Relaxed point defects in SbZn2Cu3O6 (C2/m)

Each is one defect in a periodic cell, named by the atoms that it adds and removes. Nearby atoms may have rearranged, and its site needn't be the most stable one. Unless it was free, the lattice is the bulk crystal's, which may come from another functional.

O in place of one Zn atom (Cu24O49Sb8Zn15, charge -2), loosely relaxed in r2SCAN:
96
Lattice="10.7299 0 -0.0355 5.3649 9.3032 -0.0178 -3.6128 0 11.5488" pbc="T T T"
Sb 13.372 4.646 -0.032
Sb 8.021 4.676 0.038
Zn 10.72 6.113 -0.036
Zn 5.335 6.229 -0.003
Sb 10.71 9.276 -0.029
Zn 8.051 1.528 0.12
Zn 2.629 1.593 0.057
O 4.497 1.446 1.034
O 4.386 4.676 1.023
O 12.575 6.148 1.043
O 7.161 6.17 1.04
O 4.516 7.848 1.031
O 9.868 7.806 1.018
O 12.41 9.283 1.025
O 9.816 1.39 1.061
O 1.96 3.185 1.102
O 7.104 3.21 1.07
O 9.67 4.754 1.061
O 7.06 9.274 1.074
Cu 4.427 1.422 2.864
Cu 9.858 1.394 2.867
Cu 1.832 3.248 2.902
Cu 7.098 3.245 2.877
Cu 4.435 4.678 2.851
Cu 9.814 4.696 2.864
Cu 12.518 6.11 2.868
Cu 7.134 6.186 2.869
Cu 9.814 7.847 2.855
Cu 4.468 7.883 2.865
Cu 7.125 9.264 2.895
Cu 12.502 9.252 2.853
O 4.388 1.471 4.705
O 9.798 1.478 4.706
O 1.737 3.192 4.749
O 7.123 3.202 4.694
O 4.528 4.69 4.692
O 9.919 4.661 4.705
O 12.458 6.142 4.714
O 7.092 6.175 4.707
O 4.414 7.839 4.719
O 9.774 7.836 4.706
O 12.585 9.294 4.69
O 1.851 0.005 4.754
Zn 6.247 1.551 5.685
Zn 8.939 3.109 5.738
Sb 6.245 4.68 5.711
Zn 8.939 6.214 5.742
Sb -1.797 0.006 5.778
Sb 3.563 0.006 5.775
Zn 0.886 1.564 5.789
Zn 3.556 3.115 5.764
Sb 0.882 4.663 5.788
Zn 3.562 6.216 5.775
Zn 6.242 7.766 5.79
Zn 11.61 7.761 5.766
O 5.39 3.175 6.68
O 7.954 4.674 6.745
O -0.097 0.009 6.827
O 5.273 0.013 6.794
O 2.721 1.479 6.827
O 8.079 1.487 6.752
O 0.033 3.187 6.825
O 2.585 4.669 6.832
O 5.397 6.124 6.795
O 10.764 6.137 6.796
O 2.724 7.841 6.818
O 8.089 7.833 6.804
Cu 5.981 3.027 8.393
Cu 5.347 0.029 8.644
Cu 8.067 1.392 8.604
Cu 8.066 4.719 8.599
Cu 5.325 6.073 8.64
Cu 10.701 6.097 8.647
Cu 2.619 1.39 8.674
Cu -0.034 3.225 8.67
Cu 2.613 4.738 8.683
Cu 2.654 7.86 8.67
Cu 8.034 7.852 8.651
Cu 5.318 9.301 8.656
O 6.283 2.942 10.141
O -2.537 1.244 10.437
O 8.202 4.867 10.397
O 2.56 1.449 10.508
O 4.828 3.09 10.451
O -0.075 3.189 10.495
O 2.696 4.687 10.518
O 5.25 6.1 10.467
O 10.674 6.136 10.481
O 2.569 7.799 10.504
O 7.97 7.824 10.485
O 5.411 9.259 10.485
O 10.771 9.302 10.457
Sb 7.126 0.06 11.508
Zn 1.723 3.103 11.519
Zn 9.817 7.741 11.496
Zn 4.4 7.762 11.507

O in place of one Zn atom (Cu24O49Sb8Zn15, charge -4), loosely relaxed in r2SCAN:
96
Lattice="10.7299 0 -0.0355 5.3649 9.3032 -0.0178 -3.6128 0 11.5488" pbc="T T T"
Zn 8.122 1.601 -0.021
Zn 5.359 3.126 -0.012
Sb 8.03 4.667 0.049
Zn 13.431 7.739 -0.005
Zn 2.678 1.564 0.119
O 7.077 0.023 1.032
O 9.847 1.405 1.025
O 4.545 1.464 1.039
O 4.356 4.685 1
O 12.551 6.133 0.994
O 7.152 6.17 1.047
O 4.552 7.817 1.032
O 9.906 7.83 1.002
O 1.97 3.174 1.106
O 7.135 3.202 1.113
O 9.677 4.818 1.087
O 7.086 9.222 1.08
Cu 9.897 1.445 2.823
Cu 4.448 4.767 2.823
Cu 12.484 6.095 2.828
Cu 9.834 7.844 2.84
Cu 7.141 0.062 2.865
Cu 4.548 1.44 2.875
Cu 7.027 3.148 2.943
Cu 1.79 3.293 2.894
Cu 9.836 4.78 2.886
Cu 7.117 6.215 2.877
Cu 4.544 7.839 2.856
Cu 7.141 9.219 2.896
O 9.854 1.519 4.647
O 1.866 0.031 4.739
O 4.37 1.518 4.687
O 1.721 3.243 4.733
O 9.918 4.703 4.725
O 4.555 4.785 4.65
O 7.09 6.215 4.711
O 12.459 6.161 4.675
O 4.467 7.844 4.69
O 9.773 7.846 4.685
O 12.644 9.295 4.665
O 7.036 3.167 4.777
Zn 3.565 3.162 5.607
Sb -1.748 0.034 5.704
Sb 3.596 0.053 5.735
Zn 11.638 7.827 5.681
Zn 0.899 1.6 5.792
Zn 8.893 3.18 5.772
Sb 6.254 4.714 5.761
Sb 11.611 4.713 5.767
Zn 3.575 6.251 5.766
Zn 6.286 7.792 5.809
Zn 8.907 6.221 5.862
Zn 6.31 1.72 6.559
O 5.182 3.384 6.747
O -0.045 0.018 6.783
O 2.735 1.519 6.795
O 8.305 1.49 6.759
O 0.049 3.222 6.824
O 2.577 4.732 6.814
O 7.924 4.7 6.772
O 5.392 6.205 6.801
O 10.787 6.207 6.788
O 2.756 7.882 6.78
O 8.124 7.899 6.806
O 10.637 9.298 6.768
Cu -0.056 0.086 8.65
Cu 8.386 1.268 8.64
Cu 2.699 1.506 8.648
O 6.382 1.862 8.559
Cu 4.906 3.324 8.621
Cu 5.194 6.068 8.639
Cu 10.765 6.239 8.638
Cu 2.699 7.876 8.635
Cu 5.333 0.002 8.679
Cu -0.015 3.12 8.666
Cu 2.714 4.693 8.675
Cu 8.174 7.999 8.651
Cu 7.248 3.264 9.584
O 8.141 4.746 10.354
O 8.193 1.325 10.503
O 2.611 1.484 10.495
O -0.057 3.159 10.499
O 5.051 3.23 10.485
O 2.683 4.703 10.536
O 5.225 6.143 10.481
O 10.629 6.132 10.464
O 2.59 7.812 10.478
O 7.989 7.835 10.475
O 10.762 9.249 10.516
O 5.452 9.291 10.48
Zn 7.106 6.111 11.433
Sb -3.591 0.037 11.547
Sb 9.73 4.618 11.464
Zn 1.715 6.218 11.514
Zn 4.435 7.759 11.503
Sb 7.142 9.3 11.508

O in place of one Zn atom (Cu24O49Sb8Zn15, charge -1, atomic moments summing to 1 μB), loosely relaxed in r2SCAN:
96
Lattice="10.7299 0 -0.0355 5.3649 9.3032 -0.0178 -3.6128 0 11.5488" pbc="T T T"
Sb 10.72 0.066 -0.036
Zn 5.327 3.104 -0.018
Sb 13.37 4.647 -0.022
Sb 8.006 4.69 0.029
Zn 10.71 6.117 -0.034
Zn 5.319 6.235 0.01
Sb 10.696 9.278 -0.018
Zn 8.027 1.527 0.094
Zn 2.626 1.595 0.059
O 9.789 1.404 1.043
O 4.493 1.453 1.044
O 7.132 3.201 1.046
O 4.383 4.673 1.037
O 9.655 4.749 1.043
O 12.559 6.144 1.037
O 7.146 6.176 1.035
O 9.85 7.805 1.015
O 4.499 7.857 1.028
O 12.399 9.279 1.023
O 1.95 3.185 1.1
O 7.044 9.293 1.068
Cu 4.422 1.443 2.877
Cu 9.832 1.397 2.852
Cu 1.846 3.247 2.904
Cu 7.124 3.241 2.862
Cu 4.429 4.649 2.87
Cu 9.801 4.688 2.851
Cu 12.511 6.106 2.864
Cu 7.131 6.172 2.866
Cu 4.468 7.881 2.863
Cu 9.807 7.85 2.853
Cu 7.123 9.271 2.891
Cu 12.5 9.253 2.851
O 4.397 1.488 4.724
O 9.796 1.472 4.697
O 7.12 3.196 4.69
O 4.534 4.651 4.719
O 9.922 4.66 4.697
O 12.465 6.14 4.71
O 7.099 6.161 4.707
O 4.419 7.826 4.717
O 9.781 7.841 4.704
O 12.592 9.293 4.689
O 1.858 0.002 4.75
O 1.75 3.189 4.752
Zn 6.253 1.549 5.674
Zn 8.948 3.105 5.718
Sb 6.255 4.673 5.714
Zn 8.947 6.216 5.729
Sb 3.575 9.3 5.748
Sb 3.568 0.007 5.77
Zn 0.893 1.563 5.774
Zn 3.568 3.106 5.811
Sb 0.889 4.661 5.778
Zn 3.567 6.208 5.763
Zn 6.249 7.764 5.78
Zn 11.616 7.757 5.754
O -0.095 0.011 6.826
O 5.281 0.016 6.796
O 2.723 1.472 6.836
O 8.087 1.484 6.758
O 0.035 3.185 6.822
O 5.447 3.179 6.759
O 2.587 4.671 6.839
O 7.964 4.665 6.757
O 5.404 6.121 6.795
O 10.767 6.131 6.797
O 2.728 7.843 6.823
O 8.094 7.831 6.806
Cu 6.1 3.042 8.474
Cu 5.339 0.013 8.637
Cu 8.083 1.354 8.597
Cu 8.095 4.713 8.596
Cu 5.31 6.091 8.631
Cu 10.71 6.092 8.647
Cu 8.03 7.865 8.65
Cu -0.035 0.002 8.67
Cu 2.598 1.378 8.677
Cu -0.023 3.226 8.666
Cu 2.595 4.75 8.685
Cu 2.65 7.863 8.671
O 6.304 2.949 10.233
O 8.176 1.256 10.391
O 4.833 3.119 10.364
O 8.2 4.869 10.387
O 5.393 0.007 10.462
O 2.553 1.451 10.509
O -0.083 3.192 10.49
O 2.685 4.686 10.516
O 5.238 6.106 10.453
O 10.666 6.136 10.48
O 2.557 7.81 10.5
O 7.954 7.828 10.48
O 5.401 9.269 10.482
Zn 9.799 7.743 11.501
Zn 4.388 7.774 11.513

O in place of one Zn atom (Cu24O49Sb8Zn15, charge -3, atomic moments summing to 1 μB), loosely relaxed in r2SCAN:
96
Lattice="10.7299 0 -0.0355 5.3649 9.3032 -0.0178 -3.6128 0 11.5488" pbc="T T T"
Sb 0.025 0.036 0.013
Sb 5.389 0.007 -0.012
Zn 8.125 1.602 0.007
Zn 5.367 3.128 -0.002
Zn 13.44 7.751 -0.022
Zn 2.672 1.579 0.105
Sb 8.052 4.662 0.052
O 7.082 0.024 1.035
O 9.853 1.398 1.045
O 4.546 1.471 1.049
O 4.377 4.686 1.001
O 12.573 6.149 1
O 7.161 6.162 1.041
O 4.555 7.818 1.027
O 9.903 7.842 1.008
O 1.972 3.186 1.093
O 7.155 3.203 1.114
O 9.698 4.824 1.083
O 7.092 9.246 1.076
Cu 9.893 1.441 2.848
Cu 4.463 4.765 2.825
Cu 12.498 6.097 2.832
Cu 9.828 7.855 2.848
Cu 7.134 0.065 2.872
Cu 4.558 1.437 2.89
Cu 7.03 3.135 2.95
Cu 1.782 3.284 2.886
Cu 9.834 4.769 2.886
Cu 7.112 6.185 2.875
Cu 4.537 7.841 2.853
Cu 7.141 9.246 2.896
O 1.858 0.031 4.745
O 7.257 0.003 4.698
O 4.399 1.507 4.714
O 9.836 1.513 4.676
O 1.707 3.232 4.729
O 9.902 4.689 4.727
O 4.549 4.775 4.655
O 7.082 6.198 4.711
O 12.452 6.154 4.678
O 4.458 7.836 4.69
O 9.763 7.843 4.696
O 7.009 3.133 4.798
Zn 3.544 3.156 5.597
Sb -1.759 0.013 5.706
Sb 3.585 0.044 5.746
Zn 11.624 7.812 5.684
Zn 0.889 1.59 5.804
Zn 8.893 3.163 5.797
Sb 6.24 4.711 5.763
Sb 11.599 4.705 5.756
Zn 3.564 6.237 5.765
Zn 6.277 7.785 5.797
Zn 8.898 6.209 5.858
Zn 6.282 1.708 6.36
O -0.069 0.005 6.808
O 5.274 0.005 6.796
O 2.724 1.51 6.805
O 8.27 1.457 6.774
O 0.045 3.218 6.834
O 5.151 3.375 6.751
O 2.566 4.716 6.817
O 7.909 4.683 6.776
O 5.381 6.198 6.809
O 10.778 6.194 6.791
O 2.744 7.864 6.786
O 8.112 7.89 6.812
O 6.447 2.009 8.498
Cu 8.273 1.229 8.631
Cu 4.95 3.298 8.617
Cu 5.218 6.104 8.645
Cu 10.77 6.213 8.638
Cu 2.693 7.852 8.64
Cu -0.057 0.032 8.66
Cu 5.348 0.006 8.669
Cu 2.685 1.496 8.655
Cu 0.022 3.184 8.674
Cu 2.688 4.68 8.672
Cu 8.133 7.98 8.652
Cu 7.322 3.371 9.522
O 8.18 4.81 10.342
O 0.078 0.002 10.498
O 8.174 1.314 10.478
O 2.611 1.492 10.499
O -0.05 3.171 10.497
O 5.073 3.217 10.48
O 2.714 4.687 10.52
O 5.24 6.14 10.479
O 10.661 6.142 10.463
O 2.604 7.817 10.482
O 7.989 7.854 10.476
O 10.783 9.274 10.497
Sb 9.749 4.64 11.472
Zn 7.123 6.131 11.452
Zn 1.736 6.215 11.514
Zn 4.442 7.758 11.52

O in place of one Sb atom (Cu24O49Sb7Zn16, charge -1, atomic moments summing to 1.9 μB), loosely relaxed in r2SCAN:
96
Lattice="10.7299 0 -0.0355 5.3649 9.3032 -0.0178 -3.6128 0 11.5488" pbc="T T T"
Zn 2.511 1.431 0.019
Zn 8.154 1.438 -0.023
Zn 10.725 2.899 -0.023
Zn 5.359 3.057 -0.013
Sb 2.681 4.636 -0.007
Zn 10.704 6.173 -0.032
Sb 10.686 9.281 -0.015
O 5.194 8.938 0.366
O 4.48 1.461 1.037
O 7.16 3.158 1.018
O 9.761 4.642 1.006
O 4.41 4.715 1.007
O 7.193 6.05 1.024
O 12.616 6.168 0.987
O 9.86 7.785 1.011
O 4.635 7.884 1.011
O 12.382 9.241 1.029
O 1.867 3.209 1.089
O 7.234 9.226 1.139
O 9.687 1.734 1.169
Cu 7.178 3.2 2.848
Cu 9.822 4.591 2.837
Cu 4.483 4.694 2.835
Cu 7.157 6.046 2.848
Cu 12.516 6.103 2.814
Cu 9.765 7.861 2.839
Cu 4.538 8.038 2.842
Cu 12.491 9.293 2.847
Cu 4.41 1.417 2.867
Cu 9.681 1.634 2.911
Cu 1.806 3.248 2.904
Cu 7.299 9.259 2.891
O 7.219 0.02 4.707
O 4.398 1.477 4.719
O 9.784 1.498 4.741
O 1.721 3.172 4.742
O 7.089 3.188 4.7
O 9.9 4.649 4.69
O 4.54 4.662 4.681
O 7.093 6.132 4.699
O 12.438 6.127 4.66
O 9.763 7.839 4.693
O 4.417 7.873 4.681
O 1.852 0.013 4.753
Sb 8.923 0.013 5.747
Sb 6.232 4.665 5.741
Sb 11.604 4.658 5.73
Zn 3.556 6.212 5.688
Zn 8.922 6.202 5.736
Zn 11.603 7.761 5.717
Sb 3.56 0.003 5.774
Zn 0.881 1.56 5.81
Zn 6.233 1.557 5.75
Zn 3.556 3.109 5.755
Zn 8.92 3.114 5.752
Zn 6.238 7.76 5.753
O 5.265 0 6.803
O 2.723 1.476 6.833
O 8.061 1.482 6.782
O 0.028 3.197 6.833
O 5.385 3.189 6.78
O 2.589 4.672 6.781
O 7.931 4.654 6.797
O 5.377 6.137 6.782
O 10.757 6.137 6.765
O 2.711 7.815 6.755
O 8.076 7.823 6.788
O 5.257 9.302 6.809
Cu 8.159 1.664 8.617
Cu 5.338 3.226 8.623
Cu 8.019 4.598 8.649
Cu 2.696 4.656 8.623
Cu 5.275 6.069 8.632
Cu 10.703 6.094 8.606
Cu 2.786 7.629 8.58
Cu 7.999 7.865 8.63
Cu 10.524 9.261 8.639
Cu -0.039 0.001 8.668
Cu 2.672 1.398 8.681
Cu -0.055 3.219 8.68
O 2.757 7.49 10.319
O 8.119 1.735 10.359
O 5.271 3.148 10.441
O 2.753 4.547 10.447
O 10.641 6.118 10.435
O 10.53 9.237 10.387
O 2.576 1.435 10.506
O -0.036 3.204 10.506
O 8.105 4.692 10.475
O 5.294 6.062 10.462
O 7.883 7.797 10.454
O 5.401 9.282 10.469
Zn 1.794 6.176 11.368
Zn 9.756 7.755 11.375
Sb 4.445 4.596 11.517
Zn 4.294 7.773 11.506

O in place of one Sb atom (Cu24O49Sb7Zn16, charge -3, atomic moments summing to 1.9 μB), loosely relaxed in r2SCAN:
96
Lattice="10.7299 0 -0.0355 5.3649 9.3032 -0.0178 -3.6128 0 11.5488" pbc="T T T"
O 7.075 0.012 1.015
O 4.569 1.465 1.018
O 7.25 3.115 1.004
O 1.836 3.185 1.049
O 4.408 4.589 1.02
O 9.781 4.569 0.993
O 7.24 6.054 1.049
O 12.547 6.075 0.993
O 9.943 7.782 1.001
O 9.757 1.675 1.124
O 7.47 9.251 1.132
O 4.34 7.46 1.153
O 10.472 0.48 1.445
Cu 7.123 0.042 2.83
Cu 4.443 1.413 2.837
Cu 7.224 3.164 2.835
Cu 9.829 4.54 2.825
Cu 4.448 4.693 2.843
Cu 12.556 6.081 2.816
Cu 9.799 7.88 2.818
Cu 9.541 1.862 2.929
Cu 1.779 3.256 2.864
Cu 7.159 6.06 2.858
Cu 4.337 7.654 2.89
Cu 7.352 9.273 2.874
O 1.833 0.01 4.732
O 7.212 0.023 4.67
O 4.383 1.488 4.687
O 9.752 1.523 4.729
O 1.712 3.187 4.711
O 7.078 3.193 4.685
O 9.893 4.647 4.677
O 4.522 4.676 4.695
O 7.078 6.139 4.698
O 12.443 6.131 4.663
O 9.751 7.836 4.669
O 4.411 7.855 4.722
Sb 3.547 0.011 5.746
Sb 8.905 0.016 5.736
Zn 6.222 1.562 5.726
Zn 3.547 3.115 5.742
Sb 6.228 4.663 5.735
Sb 11.6 4.664 5.722
Zn 8.915 6.215 5.717
Zn 11.592 7.764 5.703
Zn 0.865 1.564 5.768
Zn 8.905 3.115 5.801
Zn 3.545 6.22 5.754
Zn 6.23 7.765 5.756
O 5.26 0.009 6.743
O 10.74 6.137 6.743
O 2.679 7.837 6.748
O -0.114 0.019 6.792
O 2.703 1.492 6.777
O 8.035 1.479 6.758
O 0.03 3.196 6.81
O 5.378 3.187 6.76
O 2.574 4.666 6.791
O 7.936 4.669 6.763
O 5.383 6.132 6.785
O 8.072 7.836 6.77
Cu -0.008 0 8.636
Cu 5.204 0.004 8.597
Cu 2.649 1.414 8.625
Cu 8.083 1.561 8.607
Cu 5.337 3.209 8.607
Cu 8.05 4.65 8.611
Cu 5.292 6.086 8.645
Cu 10.689 6.067 8.593
Cu 2.761 7.674 8.59
Cu 8.062 7.883 8.63
Cu -0.053 3.205 8.665
Cu 2.673 4.688 8.653
O 2.78 7.503 10.332
O 10.598 9.298 10.338
O 8.074 1.646 10.363
O 5.289 3.168 10.435
O 8.121 4.686 10.438
O 10.647 6.071 10.415
O 5.46 9.273 10.435
O 2.563 1.466 10.451
O -0.063 3.162 10.494
O 2.753 4.558 10.485
O 5.347 6.061 10.483
O 7.977 7.809 10.46
Zn 4.493 1.463 11.318
Zn 7.169 3.014 11.323
Zn 9.985 7.845 11.438
Zn -1.097 1.438 11.502
Zn 1.752 3.067 11.525
Sb -0.91 4.63 11.532
Sb 4.447 4.624 11.513
Zn 7.148 6.193 11.507
Zn 1.771 6.356 11.478
Zn 4.3 7.805 11.454
Sb 7.128 9.279 11.501

O in place of one Sb atom (Cu24O49Sb7Zn16, charge -5, atomic moments summing to 2 μB), loosely relaxed in r2SCAN:
96
Lattice="10.7299 0 -0.0355 5.3649 9.3032 -0.0178 -3.6128 0 11.5488" pbc="T T T"
Zn 8.232 1.453 -0.025
Sb 2.681 4.639 -0.007
Sb 8.046 4.668 -0.024
Zn 13.6 7.853 -0.037
O 7.006 0 1.016
O 4.542 1.47 0.987
O 1.82 3.187 1.032
O 7.168 3.208 1.014
O 4.363 4.569 1.039
O 9.729 4.736 1.022
O 7.187 6.122 1.014
O 12.536 6.102 0.996
O 9.903 7.836 0.967
O 1.968 0.004 1.108
O 9.771 1.857 1.075
O 4.414 7.45 1.091
Cu 4.482 1.376 2.816
Cu 9.864 1.687 2.826
Cu 1.727 3.199 2.85
Cu 7.164 3.254 2.833
Cu 9.841 4.571 2.829
Cu 4.48 4.732 2.846
Cu 12.53 6.046 2.815
Cu 7.09 6.105 2.831
Cu 4.506 7.603 2.845
Cu 9.839 7.926 2.796
Cu 2.001 0 2.859
Cu 6.97 0.001 2.852
O 14.301 9.296 3.15
O 4.418 1.479 4.677
O 9.946 1.673 4.7
O 1.768 3.188 4.707
O 7.118 3.184 4.675
O 4.573 4.645 4.699
O 9.937 4.65 4.681
O 7.133 6.108 4.688
O 12.482 6.111 4.658
O 4.582 7.619 4.718
O 9.781 7.818 4.658
O 7.25 9.3 4.691
O 12.363 9.301 4.69
Sb 14.332 9.297 5.322
Zn 3.592 3.098 5.701
Sb 6.283 4.64 5.728
Sb 0.916 4.656 5.747
Zn 8.955 6.199 5.682
Sb 8.942 9.3 5.7
Zn 0.912 1.546 5.825
Zn 6.266 1.541 5.801
Zn 8.971 3.093 5.789
Zn 3.606 6.201 5.808
Zn 6.276 7.75 5.807
Zn 11.629 7.756 5.779
O 8.141 1.413 6.586
O 2.773 7.881 6.603
O 10.781 6.134 6.742
O 5.238 9.3 6.654
O 2.747 1.484 6.774
O 0.094 3.222 6.839
O 5.418 3.163 6.761
O 7.989 4.641 6.769
O 2.623 4.655 6.786
O 5.46 6.072 6.82
O 8.111 7.813 6.756
O 10.604 9.3 6.766
Cu 8.224 1.49 8.44
Cu -0.104 -0.001 8.538
Cu 2.862 7.808 8.456
Cu 2.731 1.446 8.633
Cu 5.285 3.242 8.606
Cu 8.061 4.643 8.628
Cu 2.697 4.659 8.645
Cu 10.652 6.058 8.588
Cu 8.093 7.857 8.615
Cu 10.507 9.302 8.609
Cu -0.029 3.237 8.678
Cu 5.34 6.06 8.66
O 8.165 1.738 10.183
O 2.803 7.57 10.199
O 0.089 0.003 10.371
O 5.149 -0.001 10.377
O 5.247 3.229 10.424
O 10.614 6.075 10.405
O 7.942 7.8 10.435
O 2.58 1.506 10.454
O -0.054 3.193 10.498
O 2.726 4.63 10.477
O 8.09 4.677 10.459
O 5.312 6.11 10.479
Zn 7.146 2.886 11.338
Zn 1.782 6.42 11.352
Sb 1.745 0.001 11.459
Zn -1.123 1.437 11.471
Zn 1.75 3.098 11.527
Zn 7.116 6.209 11.509
Zn 4.242 7.871 11.455

O in place of one Sb atom (Cu24O49Sb7Zn16, charge -2, atomic moments summing to 2.9 μB), loosely relaxed in r2SCAN:
96
Lattice="10.7299 0 -0.0355 5.3649 9.3032 -0.0178 -3.6128 0 11.5488" pbc="T T T"
Zn 2.515 1.434 0.022
Zn 10.722 2.891 -0.018
Zn 5.365 3.06 -0.009
Sb 8.057 4.603 -0.026
Zn 10.706 6.182 -0.034
Sb 10.696 9.281 -0.026
O 5.161 8.913 0.414
O 4.513 1.472 1.034
O 7.165 3.164 1.021
O 9.762 4.649 1.012
O 4.405 4.71 1.011
O 7.185 6.053 1.03
O 12.613 6.162 0.984
O 4.54 7.828 1.017
O 9.89 7.783 1.011
O 12.394 9.245 1.019
O 1.86 3.211 1.089
O 9.689 1.723 1.164
O 7.368 9.245 1.164
Cu 9.819 4.598 2.841
Cu 4.481 4.696 2.84
Cu 12.524 6.109 2.813
Cu 9.776 7.864 2.833
Cu 4.497 7.956 2.849
Cu 12.498 9.294 2.834
Cu 4.422 1.424 2.859
Cu 9.686 1.63 2.911
Cu 1.8 3.248 2.904
Cu 7.185 3.197 2.85
Cu 7.14 6.051 2.852
Cu 7.322 9.266 2.912
O 7.223 0.017 4.695
O 4.392 1.484 4.709
O 9.782 1.495 4.744
O 1.722 3.173 4.742
O 7.091 3.185 4.703
O 9.897 4.647 4.693
O 4.539 4.663 4.689
O 7.089 6.13 4.701
O 12.441 6.128 4.66
O 9.756 7.832 4.684
O 4.417 7.863 4.694
O 1.839 0.013 4.766
Sb 8.921 0.01 5.749
Zn 6.237 1.557 5.741
Sb 6.237 4.66 5.742
Sb 11.605 4.656 5.727
Zn 3.557 6.215 5.705
Zn 8.922 6.203 5.731
Zn 11.604 7.762 5.702
Sb 3.56 0.005 5.763
Zn 0.88 1.561 5.812
Zn 3.557 3.108 5.756
Zn 8.92 3.111 5.761
Zn 6.238 7.758 5.758
O 5.275 0.001 6.767
O 2.727 1.479 6.826
O 8.059 1.479 6.78
O 0.029 3.198 6.833
O 5.387 3.187 6.778
O 2.59 4.672 6.78
O 7.937 4.656 6.796
O 5.38 6.133 6.783
O 10.759 6.138 6.755
O 2.707 7.821 6.763
O 8.082 7.822 6.78
O 5.259 9.302 6.808
Cu 8.14 1.634 8.623
Cu 5.336 3.224 8.626
Cu 8.018 4.613 8.65
Cu 2.695 4.653 8.625
Cu 5.274 6.076 8.64
Cu 10.702 6.093 8.599
Cu 2.754 7.675 8.605
Cu 8.007 7.874 8.624
Cu 5.341 9.301 8.649
Cu 10.521 9.269 8.594
Cu 2.681 1.398 8.677
Cu -0.053 3.219 8.683
O 10.467 9.252 10.343
O 8.122 1.732 10.368
O 5.276 3.161 10.447
O 10.64 6.103 10.427
O 2.733 7.521 10.352
O 7.878 7.792 10.446
O 2.565 1.448 10.501
O -0.04 3.2 10.511
O 2.752 4.549 10.452
O 8.098 4.694 10.477
O 5.287 6.07 10.472
O 5.41 9.285 10.465
Zn 1.788 6.178 11.37
Zn 9.78 7.761 11.357
Zn 4.56 1.428 11.509
Sb -0.936 4.634 11.538
Zn 4.283 7.786 11.513

O in place of one Sb atom (Cu24O49Sb7Zn16, charge -4, atomic moments summing to 2.9 μB), relaxed in r2SCAN:
96
Lattice="10.7299 0 -0.0355 5.3649 9.3032 -0.0178 -3.6128 0 11.5488" pbc="T T T"
Zn 8.232 1.451 -0.021
Sb 2.691 4.641 -0.009
Sb 8.056 4.66 -0.025
Zn 13.598 7.846 -0.036
O 4.547 1.467 0.981
O 1.834 3.18 1.028
O 7.174 3.206 1.013
O 4.376 4.577 1.034
O 9.741 4.724 1.017
O 7.201 6.123 1.009
O 12.541 6.098 0.993
O 9.908 7.835 0.962
O 12.378 9.301 0.996
O 1.971 0.001 1.09
O 9.779 1.841 1.076
O 4.419 7.459 1.092
Cu 4.485 1.379 2.811
Cu 9.853 1.687 2.83
Cu 1.732 3.2 2.848
Cu 7.161 3.253 2.834
Cu 9.84 4.575 2.828
Cu 4.478 4.724 2.845
Cu 12.529 6.047 2.815
Cu 7.096 6.104 2.829
Cu 4.495 7.612 2.846
Cu 9.838 7.924 2.792
Cu 7.359 9.301 2.826
Cu 6.971 0.002 2.851
O 14.294 9.3 3.153
O 6.997 0.001 4.708
O 4.411 1.48 4.67
O 9.925 1.677 4.705
O 1.759 3.192 4.703
O 7.112 3.184 4.678
O 4.566 4.647 4.696
O 9.93 4.653 4.679
O 7.123 6.107 4.685
O 12.477 6.117 4.658
O 4.562 7.623 4.723
O 9.775 7.821 4.652
O 7.243 9.302 4.676
Sb 14.319 9.301 5.331
Sb 3.569 -0.001 5.709
Zn 3.583 3.102 5.699
Sb 6.272 4.641 5.728
Sb 0.908 4.659 5.745
Zn 8.947 6.199 5.681
Zn 6.256 1.546 5.792
Zn 0.906 1.553 5.814
Zn 8.959 3.097 5.793
Zn 3.595 6.203 5.808
Zn 6.271 7.748 5.797
Zn 11.62 7.756 5.769
O 8.128 1.41 6.613
O 2.762 7.889 6.628
O 5.234 9.302 6.65
O 10.774 6.138 6.743
O 2.74 1.484 6.771
O 0.087 3.225 6.839
O 5.408 3.163 6.764
O 7.979 4.64 6.772
O 2.614 4.662 6.789
O 5.453 6.076 6.822
O 8.105 7.817 6.753
O 10.593 9.302 6.767
Cu -0.081 -0.001 8.529
Cu 8.195 1.42 8.465
Cu 2.831 7.877 8.479
Cu 2.726 1.451 8.628
Cu 5.279 3.24 8.607
Cu 2.691 4.644 8.644
Cu 8.055 4.659 8.627
Cu 10.646 6.06 8.587
Cu 8.088 7.85 8.61
Cu 10.489 9.302 8.61
Cu 0 3.252 8.677
Cu 5.367 6.048 8.659
O 8.174 1.73 10.191
O 2.813 7.568 10.204
O 0.098 0 10.361
O 5.259 3.22 10.424
O 10.626 6.079 10.404
O 7.96 7.799 10.432
O 10.54 9.3 10.357
O 2.597 1.501 10.45
O -0.048 3.19 10.494
O 2.733 4.642 10.474
O 8.097 4.658 10.457
O 5.318 6.109 10.476
Zn 7.153 2.899 11.368
Zn 1.79 6.403 11.382
Sb 7.12 9.302 11.437
Zn -1.086 1.446 11.482
Zn 1.761 3.097 11.525
Zn 7.125 6.204 11.508
Zn 4.277 7.858 11.465
